Relaxed structures: R-3m RbDyO2(10-14) on Pnma SrY2O4(101)

2 cells of RbDyO2(10-14) on 1 of SrY2O4(101), with [1-210] along [010]; the film is strained by +2.2% and −1.8% in the plane and −0.2% along its normal. The learned potential PET-MAD placed the film on the substrate, for up to three pairs of terminations. DFT then relaxed up to 6 Å on each side of the interface, with the rest of the substrate held and the rest of the film rigid, and the same atoms of each slab alone.

The interface (16 Dy, 80 O, 16 Rb, 12 Sr and 24 Y atoms), relaxed in r2SCAN+rVV10:
148
Lattice="3.4038 0 0 0 15.5546 0 0 0 57.6" pbc="T T F"
O 0.856 3.804 7.276
O 0.875 7.43 7.515
Y 2.556 2.405 7.739
Sr 2.569 5.706 7.803
O 0.852 1.027 8.459
Y 0.843 8.802 8.976
O 0.853 11.057 9.219
O 2.554 3.053 9.783
Y 2.554 12.354 9.798
O 0.849 5.931 10.125
Sr 2.551 0.417 10.207
O 0.852 13.825 10.312
O 2.546 8.717 10.368
Y 0.852 3.711 10.926
Y 2.552 6.655 11.453
O 2.553 11.915 11.935
Sr 0.85 9.947 12.019
O 0.85 1.742 12.084
O 2.552 4.589 12.351
Y 0.851 13.502 12.606
O 0.85 7.326 12.733
O 2.553 14.807 12.954
Y 2.553 1.411 13.562
O 2.553 9.482 13.846
Sr 0.851 4.919 14.231
O 0.851 12.666 14.739
Y 0.851 8.184 14.752
O 0.851 0.736 14.994
O 2.553 3.114 15.035
O 2.553 6.738 15.29
Y 2.553 11.22 15.277
Sr 2.553 14.485 15.799
O 0.851 9.923 16.183
Y 0.851 2.439 16.467
O 0.851 4.598 17.075
O 2.553 12.183 17.302
Y 2.553 5.961 17.41
O 0.851 14.886 17.728
O 2.553 2.152 17.983
O 0.851 7.464 18.028
Sr 2.553 9.434 18.098
Y 0.851 12.743 18.59
Y 2.553 0.194 19.105
Sr 0.851 3.503 19.597
O 2.553 5.472 19.667
O 0.851 10.784 19.713
O 2.553 13.605 19.967
Y 0.851 6.975 20.286
O 0.851 0.753 20.393
O 2.553 8.339 20.621
Y 2.553 10.498 21.229
O 2.553 3.013 21.512
Sr 0.851 14.006 21.897
Y 0.851 1.716 22.419
O 0.851 6.198 22.405
O 0.851 9.822 22.66
O 2.553 12.201 22.702
Y 2.553 4.752 22.943
O 2.553 0.27 22.956
Sr 2.553 8.017 23.465
O 0.851 3.455 23.85
Y 0.851 11.525 24.133
O 0.852 13.74 24.759
O 2.554 5.685 24.937
Y 2.554 15.038 25.064
O 0.852 8.393 25.352
O 2.553 11.31 25.615
Sr 2.555 3.107 25.817
O 0.853 0.988 25.854
Y 0.852 6.215 26.237
Y 2.554 9.253 26.744
O 0.853 4.158 27.204
Sr 0.849 12.537 27.397
O 2.555 14.629 27.435
O 2.554 7.104 27.534
O 0.852 10.175 27.736
Y 0.854 0.483 27.903
O 2.555 1.818 28.765
Y 0.852 3.593 29.308
Sr 0.853 7.049 29.486
O 2.554 12.006 29.656
O 2.554 4.952 29.832
O 2.553 8.891 29.935
Y 0.853 10.451 29.905
O 0.854 3.279 31.634
Rb 2.556 0.794 31.739
O 0.854 11.083 32.042
Dy 2.556 12.615 31.994
Dy 2.556 4.76 32.11
O 0.854 6.279 32.322
O 0.854 14.114 32.289
Rb 2.571 8.624 32.476
O 2.556 12.681 34.347
O 2.556 4.8 34.397
Rb 0.854 2.395 34.564
Dy 0.854 14.187 34.593
Dy 0.854 6.317 34.697
Rb 0.858 10.412 34.682
O 2.556 0.151 34.866
O 2.555 7.807 34.954
O 0.854 6.459 36.954
O 0.854 14.236 36.954
Dy 2.556 0.208 37.191
Rb 2.556 4.099 37.194
Dy 2.556 7.985 37.191
Rb 2.556 11.877 37.194
O 0.853 1.734 37.433
O 0.853 9.511 37.433
O 2.556 0.294 39.502
O 2.556 8.071 39.502
Dy 0.854 1.82 39.74
Rb 0.854 5.712 39.743
Dy 0.854 9.597 39.74
Rb 0.854 13.489 39.743
O 2.555 3.346 39.981
O 2.555 11.124 39.981
O 0.854 1.906 42.051
O 0.854 9.684 42.051
Dy 2.556 3.432 42.288
Rb 2.556 7.324 42.291
Dy 2.556 11.21 42.288
Rb 2.556 15.101 42.291
O 0.853 4.959 42.529
O 0.853 12.736 42.529
O 2.556 3.519 44.599
O 2.556 11.296 44.599
Rb 0.854 1.159 44.839
Dy 0.854 5.045 44.837
Rb 0.854 8.936 44.839
Dy 0.854 12.822 44.837
O 2.555 6.571 45.078
O 2.555 14.349 45.078
O 0.853 5.144 47.154
O 0.853 12.921 47.154
Rb 2.558 2.857 47.409
Dy 2.555 6.632 47.415
Rb 2.558 10.634 47.409
Dy 2.555 14.409 47.415
O 0.852 0.412 47.603
O 0.852 8.19 47.603
O 2.555 6.814 49.695
O 2.555 14.591 49.695
Dy 0.851 0.62 49.787
Dy 0.851 8.397 49.787
O 2.554 2.032 50.036
O 2.554 9.809 50.036
Rb 0.862 4.473 50.299
Rb 0.862 12.25 50.299

The strained slab of R-3m RbDyO2(10-14) alone (16 Dy, 32 O and 16 Rb atoms), relaxed in r2SCAN+rVV10:
64
Lattice="3.4038 0 0 0 15.5546 0 0 0 32" pbc="T T F"
Rb 2.559 0.776 6.783
Rb 2.559 8.554 6.783
O 0.855 3.228 7.006
O 0.855 11.006 7.006
Dy 2.557 4.641 7.258
O 0.855 6.215 7.338
Dy 2.557 12.418 7.258
O 0.855 13.992 7.338
O 2.557 4.84 9.42
O 2.557 12.617 9.42
Rb 0.856 2.409 9.637
Dy 0.855 6.405 9.617
Rb 0.856 10.185 9.636
Dy 0.855 14.183 9.617
O 2.557 0.113 9.855
O 2.557 7.89 9.855
O 0.856 6.463 11.937
O 0.856 14.241 11.937
Dy 2.557 0.212 12.174
Rb 2.557 4.104 12.177
Dy 2.557 7.989 12.174
Rb 2.557 11.881 12.177
O 0.854 1.739 12.415
O 0.854 9.516 12.415
O 2.558 0.299 14.485
O 2.558 8.076 14.485
Dy 0.855 1.825 14.723
Rb 0.855 5.716 14.726
Dy 0.855 9.602 14.723
Rb 0.855 13.493 14.726
O 2.556 3.351 14.964
O 2.556 11.128 14.964
O 0.856 1.911 17.033
O 0.856 9.688 17.033
Dy 2.557 3.437 17.271
Rb 2.557 7.329 17.274
Dy 2.557 11.214 17.271
Rb 2.557 15.106 17.274
O 0.854 4.963 17.512
O 0.854 12.741 17.512
O 2.558 3.523 19.582
O 2.558 11.301 19.582
Rb 0.855 1.164 19.822
Dy 0.855 5.049 19.819
Rb 0.855 8.941 19.822
Dy 0.855 12.827 19.819
O 2.556 6.576 20.061
O 2.556 14.353 20.061
O 0.855 5.149 22.136
O 0.855 12.926 22.136
Rb 2.559 2.862 22.392
Dy 2.556 6.637 22.397
Rb 2.559 10.639 22.392
Dy 2.556 14.414 22.397
O 0.854 0.417 22.586
O 0.854 8.194 22.586
O 2.556 6.818 24.678
O 2.556 14.596 24.678
Dy 0.853 0.625 24.77
Dy 0.853 8.402 24.77
O 2.555 2.037 25.019
O 2.555 9.814 25.019
Rb 0.864 4.477 25.282
Rb 0.864 12.255 25.282
